Relaxed point defects in Tb3InSe6 (Pnnm)

Each is one defect in a periodic cell, named by the atoms that it adds and removes. Nearby atoms may have rearranged, and its site needn't be the most stable one. Unless it was free, the lattice is the bulk crystal's, which may come from another functional.

One interstitial In atom (In13Se72Tb36, charge +3), loosely relaxed in r2SCAN:
121
Lattice="0 0 12.0385 14.1 0 0 0 17.33 0" pbc="T T T"
In 14.098 0.02 0.004
Tb 3.511 1.844 -0.001
Se 6.751 1.799 0.001
Tb 9.709 2.474 0.001
Se 1.599 4.386 0
Se 8.288 7.199 0
Se 2.773 8.274 0.001
In 13.917 8.684 0
Se 11.276 9.002 0.001
Se 2.5 12.421 -0.001
Tb 7.608 12.682 0.001
Se 12.489 12.94 0.001
Tb 4.365 14.851 -0.001
Se 1.554 15.32 0.002
Se 7.335 15.541 0
Tb 10.602 15.502 0.001
Se 9.762 0.335 2.002
Se 1.361 1.531 2.005
Se 4.497 3.745 2.007
Tb 13.549 3.873 2.006
Se 8.653 4.258 2.005
Tb 2.592 6.108 2.049
Tb 10.589 6.751 2.015
Se 13.812 6.857 1.988
Se 0.297 10.469 1.982
Tb 3.406 10.614 2.035
Se 8.594 10.772 1.979
Tb 11.431 11.209 2.012
Se 5.434 13.096 2.013
Tb 0.517 13.476 2
Se 9.61 13.631 1.995
Se 12.731 15.82 2.011
Se 4.328 16.998 2.008
In 7.045 17.316 2.013
Se 5.515 6.668 2.161
In 7.344 8.646 2.534
Tb 3.509 1.823 4.007
Se 6.763 1.785 4.015
Se 12.539 2.031 4.011
Tb 9.735 2.456 4.01
Se 1.593 4.382 4.026
Se 11.562 4.946 4.006
Se 2.716 8.318 4.011
In -0.001 8.675 4.008
Se 11.374 9.013 3.989
Se 5.664 10.224 3.999
Se 2.53 12.391 4.037
Tb 7.588 12.597 4.029
Se 12.49 12.936 4.013
Tb 4.381 14.838 4.018
Se 1.566 15.298 4.012
Se 7.347 15.509 4.018
Tb 10.588 15.476 4.019
In 0 17.326 4.016
Tb 6.542 4.632 4.062
Se 8.493 6.989 4.129
Se 9.769 0.326 6.019
Se 1.365 1.517 6.019
Se 4.484 3.694 6.021
Tb 13.555 3.87 6.02
Se 8.677 4.213 6.018
Tb 2.66 6.149 6.018
Se 5.506 6.578 6.016
Tb 10.76 6.857 6.022
Se 13.814 6.851 6.019
In 6.916 8.723 6.018
Se 0.277 10.479 6.02
Tb 3.449 10.522 6.019
Se 8.589 10.674 6.022
Tb 11.429 11.18 6.019
Se 5.426 13.045 6.02
Tb 0.52 13.462 6.02
Se 9.608 13.591 6.018
Se 12.736 15.809 6.021
Se 4.33 16.986 6.021
In 7.053 17.298 6.019
Se 8.492 6.991 7.911
Tb 3.51 1.822 8.031
Se 6.764 1.785 8.025
Se 12.539 2.03 8.026
Tb 9.735 2.458 8.033
Se 1.594 4.383 8.011
Tb 6.543 4.633 7.972
Se 11.562 4.944 8.031
Se 2.714 8.317 8.027
In 14.098 8.675 8.031
Se 5.665 10.223 8.038
Se 2.53 12.392 8.004
Tb 7.588 12.598 8.013
Se 12.49 12.935 8.027
Tb 4.382 14.837 8.017
Se 1.566 15.298 8.029
Se 7.347 15.51 8.02
Tb 10.588 15.476 8.022
In 0 17.325 8.03
Se 11.372 9.016 8.051
In 7.345 8.648 9.504
Se 5.514 6.667 9.87
Se 9.761 0.335 10.033
Se 1.361 1.531 10.033
Se 4.496 3.745 10.035
Tb 13.549 3.873 10.031
Se 8.654 4.258 10.03
Tb 2.591 6.107 9.99
Tb 10.589 6.753 10.024
Se 13.811 6.857 10.049
Tb 3.405 10.611 9.999
Tb 11.431 11.21 10.029
Se 5.434 13.097 10.028
Tb 0.517 13.477 10.038
Se 9.609 13.63 10.04
Se 12.732 15.821 10.031
Se 4.328 16.997 10.033
In 7.045 17.316 10.026
Se 0.296 10.47 10.057
Se 8.594 10.772 10.063
Se 12.522 2.042 12.037
Tb 6.555 4.656 12.037
Se 11.515 4.95 12.037
In 5.461 8.001 12.036
Se 5.535 10.483 12.036

One interstitial In atom (In13Se72Tb36, charge +1), loosely relaxed in r2SCAN:
121
Lattice="0 0 12.0385 14.1 0 0 0 17.33 0" pbc="T T T"
Se 6.756 1.796 0.001
Se 12.53 2.054 0.001
Tb 9.71 2.512 0
Se 1.586 4.387 0.002
Se 11.52 4.96 0
In 4.974 7.372 0.001
Se 2.489 8.436 0.002
In 13.86 8.678 0
Se 11.232 9.004 0.003
Se 5.56 9.981 0.003
Se 2.543 12.403 0.003
Tb 7.601 12.625 0.003
Se 12.491 12.959 0.002
Se 1.561 15.309 0.004
Se 7.338 15.519 0.002
Tb 10.605 15.503 -0.001
Se 9.769 0.337 1.999
Se 1.371 1.532 2.002
Se 4.504 3.751 2
Tb 13.568 3.896 2.012
Se 8.657 4.263 2.009
Tb 2.68 6.137 1.977
Tb 10.578 6.754 2.026
Se 13.794 6.861 2.012
Se 0.24 10.509 2
Tb 3.452 10.552 2.028
Se 8.605 10.768 2.002
Tb 11.434 11.223 2.018
Se 5.448 13.026 1.983
Tb 0.532 13.462 2.006
Se 9.612 13.641 1.995
Se 12.748 15.828 2.007
Se 4.335 16.984 2.007
In 7.051 17.319 2.012
In 7.271 8.636 2.334
Se 5.493 6.759 2.579
In 0.022 0.008 3.993
Se 6.771 1.79 4.015
Tb 3.532 1.865 4
Se 12.555 2.039 4.02
Tb 9.746 2.479 4.006
Se 1.628 4.402 4.006
Se 11.57 4.943 4.009
Se 2.683 8.355 4.023
In 14.095 8.696 4.013
Se 11.383 9.037 3.997
Se 5.688 10.243 4.026
Se 2.546 12.389 4.018
Tb 7.594 12.587 4.035
Se 12.488 12.967 4.017
Tb 4.391 14.821 4.005
Se 1.576 15.297 4.015
Se 7.344 15.5 4.008
Tb 10.595 15.486 4.015
Tb 6.573 4.684 4.07
Se 8.523 7.069 4.108
Se 9.77 0.325 6.018
Se 1.384 1.533 6.016
Se 4.498 3.7 6.022
Tb 13.587 3.893 6.021
Se 8.714 4.229 6.016
Tb 2.694 6.161 6.02
Se 5.526 6.581 6.017
Tb 10.734 6.859 6.021
Se 13.817 6.858 6.018
In 6.969 8.703 6.023
Se 0.263 10.514 6.022
Tb 3.499 10.53 6.02
Se 8.607 10.696 6.024
Tb 11.432 11.196 6.018
Se 5.434 13.075 6.021
Tb 0.535 13.458 6.021
Se 9.615 13.617 6.018
Se 12.752 15.821 6.017
Se 4.334 16.976 6.023
In 7.048 17.299 6.018
Se 8.521 7.07 7.931
In 0.022 0.008 7.998
Se 6.773 1.785 8.026
Tb 3.532 1.862 8.033
Se 12.555 2.039 8.023
Tb 9.745 2.48 8.032
Se 1.626 4.402 8.031
Tb 6.573 4.681 7.965
Se 11.568 4.944 8.029
Se 2.683 8.354 8.017
In 14.094 8.695 8.026
Se 11.38 9.037 8.044
Se 5.688 10.242 8.016
Se 2.548 12.389 8.025
Tb 7.594 12.589 8.011
Se 12.488 12.965 8.024
Tb 4.391 14.819 8.031
Se 1.576 15.297 8.03
Se 7.345 15.504 8.028
Tb 10.596 15.487 8.021
Se 5.491 6.755 9.459
In 7.271 8.634 9.711
Se 9.77 0.336 10.036
Se 1.371 1.534 10.03
Se 4.501 3.75 10.04
Tb 13.569 3.898 10.032
Se 8.656 4.264 10.027
Tb 10.575 6.755 10.018
Se 13.798 6.86 10.026
Se 0.241 10.507 10.041
Tb 3.453 10.553 10.014
Se 8.605 10.767 10.045
Tb 11.434 11.223 10.024
Tb 0.532 13.462 10.037
Se 9.613 13.641 10.038
Se 12.748 15.826 10.026
Se 4.336 16.984 10.034
In 7.051 17.316 10.031
Tb 2.682 6.135 10.066
Se 5.448 13.026 10.061
In 0.009 0.026 12.013
Tb 3.524 1.87 12.036
Tb 6.49 4.693 12.037
Se 8.217 7.168 12.037
Tb 4.374 14.826 12.037

Se in place of one Tb atom (In12Se73Tb35, charge +1), loosely relaxed in r2SCAN:
120
Lattice="0 0 12.0385 14.1 0 0 0 17.33 0" pbc="T T T"
Tb 9.693 2.503 0
Se 8.407 7.127 0.003
In 0.019 8.7 0
Se 11.404 8.998 0
Se 5.71 10.166 0.001
Se 2.578 12.396 -0.001
Tb 7.591 12.549 0.001
Se 12.515 12.928 0
Se 1.557 15.308 -0.001
Tb 10.537 15.491 -0.001
Se 1.331 1.6 1.94
Se 4.385 3.743 1.899
In 6.989 0.021 1.973
Se 9.762 0.335 2.02
Tb 13.478 3.911 2.042
Se 8.663 4.28 2.017
Se 5.522 6.587 2.028
Tb 10.542 6.814 2.006
Se 13.881 6.813 1.964
In 7.067 8.658 2.024
Se 0.322 10.472 2.013
Tb 3.561 10.547 1.999
Se 8.641 10.692 2.009
Tb 11.453 11.174 2.006
Se 5.465 13.045 1.999
Tb 0.557 13.434 1.999
Se 9.619 13.604 1.99
Se 12.73 15.796 2.019
Tb 2.72 6.214 2.075
Se 4.321 16.942 2.067
Tb 3.567 1.833 3.976
Se 6.746 1.837 4
Se 12.584 2.022 4.003
Tb 9.712 2.49 4
Se 1.605 4.392 4.004
Tb 6.552 4.768 4.044
Se 11.545 4.933 4.015
Se 8.433 7.14 4.029
Se 2.747 8.329 4.034
In 0.028 8.655 4.012
Se 11.418 8.981 3.999
Se 5.712 10.177 4.009
Se 2.578 12.387 4.015
Tb 7.608 12.55 4.012
Se 12.512 12.931 4.011
Tb 4.419 14.823 4
Se 1.571 15.288 4.008
Se 7.385 15.525 4.002
Tb 10.496 15.469 3.988
In 13.998 17.217 4.14
Se 9.776 0.36 6.012
Se 1.382 1.508 6.015
Se 4.49 3.7 6.016
Tb 13.589 3.895 6.016
Se 8.681 4.27 6.016
Tb 2.678 6.134 6.017
Se 5.501 6.616 6.017
Tb 10.583 6.817 6.021
Se 13.82 6.842 6.017
In 7.059 8.668 6.031
Se 0.312 10.467 6.019
Tb 3.568 10.543 6.02
Se 8.65 10.689 6.023
Tb 11.466 11.17 6.018
Se 5.484 13.044 6.019
Tb 0.57 13.4 6.02
Se 9.622 13.602 6.015
Se 12.699 15.736 6.022
Se 4.343 16.978 6.017
In 7.041 17.327 6.012
In 14.003 17.22 7.903
Se 6.751 1.839 8.028
Se 12.58 2.02 8.028
Tb 9.711 2.489 8.033
Se 1.605 4.391 8.025
Tb 6.542 4.764 7.997
Se 11.545 4.934 8.021
Se 8.432 7.136 8.013
Se 2.748 8.331 8.001
In 0.029 8.653 8.025
Se 11.42 8.979 8.042
Se 5.714 10.179 8.031
Se 2.577 12.387 8.024
Tb 7.608 12.551 8.028
Se 12.51 12.929 8.027
Tb 4.42 14.824 8.029
Se 1.573 15.288 8.031
Se 7.384 15.522 8.025
Tb 10.492 15.469 8.05
Tb 3.565 1.828 8.051
Se 9.762 0.335 10.011
Tb 13.478 3.909 9.988
Se 8.661 4.278 10.014
Tb 2.724 6.213 9.952
Se 5.523 6.596 10.012
Tb 10.541 6.814 10.036
In 7.07 8.66 10.03
Se 0.323 10.47 10.025
Tb 3.56 10.547 10.038
Se 8.643 10.692 10.035
Tb 11.454 11.174 10.032
Se 5.464 13.047 10.04
Tb 0.557 13.433 10.039
Se 9.618 13.603 10.042
Se 12.728 15.794 10.017
Se 4.321 16.94 9.972
In 6.991 0.02 10.051
Se 1.327 1.599 10.083
Se 4.393 3.745 10.12
Se 13.887 6.811 10.074
Se 6.868 1.839 12.032
Se 12.521 2.053 12.034
Se 2.817 2.375 12.035
Se 1.508 4.471 12.029
Tb 6.497 4.728 12.035
Se 11.531 4.964 12.037
Se 2.743 8.304 12.035
Tb 4.401 14.885 12.037
Se 7.36 15.511 12.033
In 14.004 17.273 12.034

Se in place of one Tb atom (In12Se73Tb35, charge -1), loosely relaxed in r2SCAN:
120
Lattice="0 0 12.0385 14.1 0 0 0 17.33 0" pbc="T T T"
Se 2.731 8.319 0
In 0.012 8.675 0.01
Se 2.51 12.324 0.034
In 14.052 0.06 0.1
Se 3.65 14.45 0.862
In 7.055 17.262 1.934
Se 9.783 0.377 2.019
Se 1.35 1.518 1.999
Se 4.483 3.702 1.987
Tb 13.555 3.918 1.996
Se 8.656 4.285 1.99
Tb 2.676 6.135 1.994
Se 5.496 6.625 1.993
Tb 10.587 6.825 1.994
Se 13.816 6.861 2.007
In 7.104 8.649 1.986
Tb 3.574 10.42 2.043
Se 0.298 10.487 2.013
Se 8.625 10.724 1.986
Tb 11.446 11.215 2.002
Se 5.477 12.872 2.02
Tb 0.606 13.496 2.003
Se 9.62 13.618 2.016
Se 12.74 15.824 2.021
Se 4.345 17.021 1.984
Tb 4.343 14.772 3.894
Tb 3.545 1.814 4.01
Se 6.757 1.791 3.968
Se 12.532 2.067 4.005
Tb 9.706 2.516 3.999
Se 1.604 4.387 4.001
Tb 6.5 4.74 3.991
Se 11.543 4.973 4
Se 8.422 7.13 3.997
Se 2.725 8.307 4.01
In 0.001 8.68 4.016
Se 11.387 9.025 4.007
Se 5.722 10.163 4.021
Se 2.561 12.352 3.995
Tb 7.61 12.564 4.034
Se 12.521 12.956 4.005
Se 1.548 15.315 4.047
Se 7.33 15.499 3.985
Tb 10.558 15.492 4.014
In 14.074 0.015 4.079
Se 9.755 0.349 5.99
Se 1.364 1.533 6.021
Se 4.492 3.691 6.004
Tb 13.561 3.909 6.012
Se 8.657 4.281 5.996
Tb 2.68 6.135 6.011
Se 5.499 6.601 5.997
Tb 10.589 6.827 6.01
Se 13.82 6.86 6.016
In 7.075 8.642 5.993
Se 0.303 10.49 6.025
Tb 3.56 10.543 6.013
Se 8.639 10.697 6.018
Tb 11.446 11.197 6.004
Se 5.428 13.065 6.005
Tb 0.553 13.441 6.006
Se 9.62 13.625 6.012
Se 12.723 15.814 6.038
Se 4.333 16.957 5.989
In 7.02 17.326 5.997
Tb 3.552 1.808 8.034
Se 6.802 1.822 8.011
Se 12.539 2.052 8.008
Tb 9.712 2.51 8.01
Se 1.605 4.404 8.02
Tb 6.514 4.748 8.006
Se 11.544 4.971 8.013
Se 8.434 7.14 8.007
Se 2.743 8.318 8.015
In 0.04 8.677 8.03
Se 11.419 9.035 8.031
Se 5.726 10.148 7.978
Se 2.573 12.383 8.018
Tb 7.557 12.547 8.029
Se 12.502 12.949 8.013
Se 1.57 15.29 7.992
Se 7.363 15.511 8.003
Tb 10.56 15.495 8.026
In 0.019 0.013 8.066
Tb 4.412 14.821 8.13
Se 9.767 0.375 9.993
Se 1.336 1.538 10.044
Se 4.483 3.728 10.021
Tb 13.555 3.915 10.017
Se 8.66 4.287 10.014
Tb 2.679 6.155 10.029
Se 5.503 6.623 10.007
Tb 10.587 6.835 10.02
Se 13.821 6.867 10.027
In 7.081 8.655 10.027
Tb 3.658 10.564 9.976
Se 8.633 10.702 10.031
Tb 11.438 11.194 10.034
Se 5.481 13.011 10.001
Tb 0.52 13.433 9.967
Se 9.635 13.604 10
Se 4.312 17.08 9.973
In 6.987 17.277 10.04
Se 0.359 10.507 10.059
Se 12.759 15.83 10.06
Se 1.501 15.319 11.864
Tb 3.549 1.802 11.987
Se 6.771 1.83 12.02
Se 12.504 2.089 12.032
Tb 9.679 2.502 12.023
Se 1.599 4.398 12.027
Tb 6.502 4.76 12.022
Se 11.537 4.985 12.022
Se 8.426 7.134 12.027
Se 11.397 9.028 12.035
Se 5.709 10.155 12.021
Tb 7.536 12.597 11.988
Se 12.513 12.949 12.031
Se 7.536 15.518 12.008
Tb 10.531 15.488 12.032

Se in place of one Tb atom (In12Se73Tb35, charge -3), loosely relaxed in r2SCAN:
120
Lattice="0 0 12.0385 14.1 0 0 0 17.33 0" pbc="T T T"
Se 6.806 1.871 0.02
Se 12.539 2 0.014
Tb 9.708 2.492 0.013
Se 1.587 4.374 0.01
Tb 6.507 4.774 0.008
Se 11.538 4.934 0.009
Se 8.421 7.14 0.015
Se 2.697 8.253 0.022
In 14.09 8.668 0.022
Se 11.378 9.01 0.01
Se 5.675 10.123 0.04
Se 2.446 12.183 0.009
Tb 7.488 12.611 0.042
Se 12.502 12.935 0.006
Se 1.597 15.285 0.047
Tb 10.561 15.498 0.01
Se 7.625 15.568 0.015
In 14.094 17.244 0.023
Se 9.764 0.391 2.045
Se 1.341 1.524 2.027
Se 4.478 3.724 2.009
Tb 13.547 3.873 2.012
Se 8.669 4.302 2.013
Tb 2.665 6.128 2.021
Se 5.49 6.62 2.022
Tb 10.571 6.815 2.017
Se 13.792 6.828 2.014
In 7.031 8.684 2.027
Se 0.259 10.46 2.044
Tb 3.548 10.587 2.003
Se 8.619 10.71 1.992
Tb 11.433 11.204 2.016
Se 5.478 13.019 2.046
Tb 0.586 13.45 1.976
Se 9.618 13.618 2.034
Se 4.328 17.091 2.041
In 6.988 17.291 1.982
Se 12.699 15.793 2.059
Tb 4.415 14.829 3.895
Tb 3.55 1.799 3.991
Se 6.816 1.849 4.016
Se 12.524 2.039 4.026
Tb 9.707 2.52 4.024
Se 1.587 4.393 4.022
Tb 6.509 4.761 4.016
Se 11.537 4.96 4.023
Se 8.413 7.143 4.015
Se 2.718 8.306 4.02
In 14.098 8.657 4.02
Se 11.375 9.007 4.026
Se 2.563 12.377 4.028
Tb 7.548 12.559 3.998
Se 12.517 12.927 4.023
Se 1.574 15.287 4.03
Se 7.361 15.531 4.038
Tb 10.542 15.505 4.024
In 14.095 17.318 3.998
Se 5.706 10.155 4.056
In 7.011 0.031 6.042
Se 9.754 0.355 6.034
Se 1.342 1.524 6.006
Se 4.492 3.726 6
Tb 13.548 3.891 6.019
Se 8.665 4.313 6.022
Tb 2.672 6.144 6.013
Se 5.495 6.617 6.029
Tb 10.559 6.824 6.026
Se 13.795 6.842 6.02
In 7.043 8.675 6.026
Se 0.299 10.47 6.029
Tb 3.546 10.558 6.033
Se 8.646 10.697 6.004
Tb 11.455 11.198 6.029
Se 5.443 13.072 6.018
Tb 0.56 13.44 6.034
Se 9.629 13.627 6.027
Se 12.727 15.811 6.024
Se 4.337 17.012 6.02
Tb 3.478 1.924 8.015
Se 6.835 1.867 8.034
Se 12.528 2.044 8.013
Tb 9.71 2.529 8.035
Se 1.581 4.412 8.022
Tb 6.509 4.77 8.035
Se 11.54 4.966 8.032
Se 8.418 7.144 8.037
Se 2.707 8.287 8.027
In 14.078 8.648 8.03
Se 11.369 9.01 8.032
Se 5.707 10.144 8.016
Tb 7.626 12.554 7.978
Se 12.526 12.933 8.041
Se 1.565 15.291 8.011
Tb 10.564 15.499 8.04
In 0.004 17.327 8.043
Se 2.561 12.351 8.05
Se 7.337 15.514 8.056
Tb 4.408 14.849 8.151
Se 4.319 0.044 9.93
Se 5.483 12.595 9.92
Se 9.772 0.39 10.01
Se 1.307 1.543 10.028
Se 4.468 3.776 10.05
Tb 13.539 3.876 10.044
Se 8.666 4.303 10.043
Tb 2.665 6.137 10.046
Se 5.5 6.65 10.038
Tb 10.57 6.811 10.046
Se 13.794 6.836 10.048
Se 0.269 10.447 10.019
Tb 11.439 11.207 10.04
Se 9.612 13.613 10.015
Se 12.719 15.798 10.012
In 7.082 8.676 10.059
Tb 3.423 10.411 10.071
Se 8.634 10.716 10.063
Tb 0.639 13.469 10.083
In 6.997 17.31 10.087
Se 4.583 14.591 10.79
Tb 3.508 1.819 12.034

Se in place of one Tb atom (In12Se73Tb35, charge -2, atomic moments summing to 0.7 μB), relaxed in r2SCAN:
120
Lattice="0 0 12.0385 14.1 0 0 0 17.33 0" pbc="T T T"
Tb 3.533 1.801 0.003
Se 6.796 1.856 0.014
Se 12.526 2.037 0.004
Tb 9.7 2.503 0.012
Se 1.593 4.378 0.004
Tb 6.505 4.771 0.006
Se 11.538 4.957 0.009
Se 8.426 7.14 0.011
Se 2.717 8.272 0.009
In 0.002 8.672 0.003
Se 11.389 9.022 0
Se 5.697 10.14 0.03
Se 2.442 12.164 0.019
Se 12.518 12.945 0.001
Tb 10.533 15.496 0.003
Tb 7.535 12.599 0.068
Se 1.596 15.31 0.083
Se 9.758 0.373 2.032
Se 1.339 1.529 2.005
Se 4.482 3.722 2.005
Tb 13.549 3.891 2.011
Se 8.666 4.297 2.012
Tb 2.671 6.134 2.011
Se 5.496 6.621 2.021
Tb 10.578 6.825 2.018
Se 13.805 6.846 2.006
In 7.058 8.668 2.023
Se 0.288 10.47 2.024
Tb 3.597 10.549 2.038
Se 8.634 10.701 2.013
Tb 11.445 11.2 2.009
Se 5.483 13.005 2.046
Tb 0.57 13.44 2.003
Se 9.627 13.616 2.029
Se 12.728 15.807 2.016
In 6.981 17.276 1.974
Se 4.32 17.086 2.052
Tb 4.416 14.823 3.897
In 0.009 0 3.989
Tb 3.55 1.804 3.99
Se 6.81 1.831 4.013
Se 12.526 2.042 4.019
Tb 9.704 2.514 4.023
Se 1.594 4.395 4.016
Tb 6.512 4.755 4.019
Se 11.541 4.964 4.02
Se 8.42 7.143 4.023
Se 2.727 8.309 4.018
In 0.009 8.659 4.017
Se 11.391 9.019 4.02
Se 2.571 12.375 4.02
Tb 7.553 12.555 4.008
Se 12.516 12.942 4.016
Se 1.574 15.285 4.023
Se 7.363 15.521 4.03
Tb 10.551 15.51 4.016
Se 5.722 10.151 4.065
In 7.01 0.012 6.035
Se 9.752 0.35 6.036
Se 1.349 1.528 6.008
Se 4.497 3.714 6.004
Tb 13.553 3.898 6.016
Se 8.667 4.303 6.024
Tb 2.677 6.138 6.015
Se 5.498 6.614 6.033
Tb 10.572 6.827 6.025
Se 13.808 6.848 6.019
In 7.057 8.666 6.044
Se 0.305 10.475 6.021
Tb 3.556 10.549 6.028
Se 8.642 10.706 6.023
Tb 11.456 11.202 6.024
Se 5.431 13.08 6.041
Tb 0.558 13.437 6.019
Se 9.632 13.63 6.026
Se 12.731 15.818 6.008
Se 4.333 16.987 6.028
In 14.095 0.014 8.02
Se 6.82 1.845 8.036
Tb 3.512 1.887 8.011
Se 12.526 2.056 8.014
Tb 9.71 2.529 8.033
Se 1.593 4.4 8.023
Tb 6.509 4.761 8.035
Se 11.542 4.971 8.03
Se 8.422 7.142 8.039
Se 2.719 8.296 8.023
In 14.089 8.66 8.025
Se 11.378 9.024 8.029
Se 5.716 10.174 8.028
Se 2.57 12.35 8.042
Tb 7.619 12.576 7.987
Se 12.536 12.946 8.034
Se 1.553 15.304 7.983
Tb 10.582 15.497 8.028
Se 7.317 15.508 8.056
Tb 4.353 14.833 8.179
Se 4.35 17.262 9.936
Se 9.779 0.379 10.01
Se 1.326 1.532 10.027
Se 4.478 3.747 10.047
Tb 13.546 3.894 10.037
Se 8.663 4.297 10.041
Tb 2.672 6.133 10.042
Se 5.5 6.642 10.034
Tb 10.58 6.819 10.043
Se 13.806 6.845 10.039
Tb 3.496 10.404 10.035
Se 0.286 10.463 10.013
Tb 11.449 11.219 10.034
Se 5.476 12.769 10.011
Se 9.623 13.623 10.012
Se 12.742 15.806 10.019
In 7.089 8.672 10.058
Se 8.624 10.734 10.059
Tb 0.663 13.48 10.058
In 7.033 17.316 10.078
Se 3.966 14.439 10.998
Se 7.528 15.532 12.031
In 14.079 17.303 12.019

Se in place of one In atom (In11Se73Tb36, charge +1), relaxed in r2SCAN:
120
Lattice="0 0 12.0385 14.1 0 0 0 17.33 0" pbc="T T T"
Se 6.753 1.818 0
Tb 9.7 2.509 0.002
Se 11.535 4.943 -0.001
Se 8.432 7.174 0.001
Se 11.453 8.996 0
Se 5.663 10.154 -0.001
Se 2.563 12.383 -0.001
Tb 7.591 12.564 0.002
Se 12.497 12.95 0.001
Se 1.576 15.301 0.003
Se 7.346 15.511 0
Tb 10.576 15.484 0.002
In -0.001 17.328 0
In 7.048 0 2.007
Se 9.763 0.35 2.008
Se 1.358 1.517 2.007
Se 4.484 3.704 2.01
Tb 13.548 3.868 1.99
Se 8.647 4.279 2.005
Tb 2.665 6.129 2.012
Se 5.475 6.627 1.986
Tb 10.558 6.799 2.008
Se 13.811 6.879 1.967
In 7.048 8.664 2.024
Se 0.281 10.447 1.967
Tb 3.538 10.526 2.005
Se 8.622 10.7 1.993
Tb 11.432 11.2 2.012
Se 5.449 13.05 2.007
Tb 0.551 13.457 1.994
Se 9.613 13.623 2.009
Se 12.741 15.81 2.011
Se 4.333 16.978 2.01
In -0.001 -0.002 4.014
Tb 3.522 1.838 4.01
Se 6.755 1.817 4.015
Se 12.526 2.04 4.012
Tb 9.707 2.517 4.015
Se 1.576 4.411 4.002
Tb 6.497 4.766 4.01
Se 11.556 4.974 4
Se 8.401 7.143 4.01
Se 2.708 8.316 4.004
In -0.001 8.665 4.031
Se 11.389 9.013 4.005
Se 5.694 10.187 4.009
Se 2.537 12.352 3.998
Tb 7.6 12.563 4.013
Se 12.521 12.918 4.005
Tb 4.392 14.814 4.01
Se 1.573 15.288 4.017
Se 7.344 15.512 4.014
Tb 10.575 15.489 4.015
In 7.05 0 6.019
Se 9.767 0.351 6.017
Se 1.358 1.527 6.019
Se 4.47 3.709 6.021
Tb 13.547 3.888 6.018
Se 8.66 4.285 6.019
Tb 2.658 6.149 6.018
Se 5.476 6.623 6.015
Tb 10.565 6.818 6.019
Se 13.798 6.845 6.016
In 7.047 8.663 6.015
Se 0.299 10.483 6.019
Tb 3.531 10.512 6.018
Se 8.618 10.704 6.023
Tb 11.437 11.178 6.021
Se 5.435 13.046 6.019
Tb 0.549 13.439 6.02
Se 9.625 13.617 6.018
Se 12.74 15.801 6.019
Se 4.333 16.978 6.022
In 14.098 -0.001 8.024
Tb 3.522 1.838 8.025
Se 6.753 1.816 8.026
Se 12.523 2.039 8.02
Tb 9.704 2.514 8.026
Se 1.575 4.41 8.033
Tb 6.496 4.766 8.024
Se 11.559 4.977 8.038
Se 8.402 7.142 8.027
Se 2.705 8.317 8.032
In 14.096 8.665 8.003
Se 11.386 9.011 8.032
Se 5.694 10.186 8.026
Se 2.539 12.352 8.04
Tb 7.598 12.562 8.028
Se 12.521 12.918 8.035
Tb 4.388 14.811 8.025
Se 1.569 15.287 8.028
Se 7.341 15.511 8.023
Tb 10.575 15.489 8.026
Se 9.761 0.35 10.028
Se 1.356 1.517 10.028
Se 4.484 3.705 10.03
Tb 13.546 3.869 10.042
Se 8.647 4.278 10.03
Tb 2.665 6.129 10.024
Se 5.475 6.628 10.044
Tb 10.556 6.8 10.031
In 7.049 8.664 10.013
Tb 3.542 10.529 10.029
Tb 11.431 11.199 10.024
Se 5.449 13.049 10.033
Tb 0.549 13.458 10.05
Se 9.613 13.624 10.027
Se 12.738 15.81 10.03
Se 4.331 16.977 10.03
In 7.047 17.328 10.031
Se 13.812 6.881 10.069
Se 0.28 10.448 10.069
Se 8.622 10.701 10.051
Tb 3.522 1.842 12.036
Se 12.522 2.026 12.035
Se 1.599 4.378 12.036
Tb 6.506 4.765 12.036
Se 2.639 8.332 12.037
Se 14.093 8.664 12.036
Tb 4.398 14.82 12.036
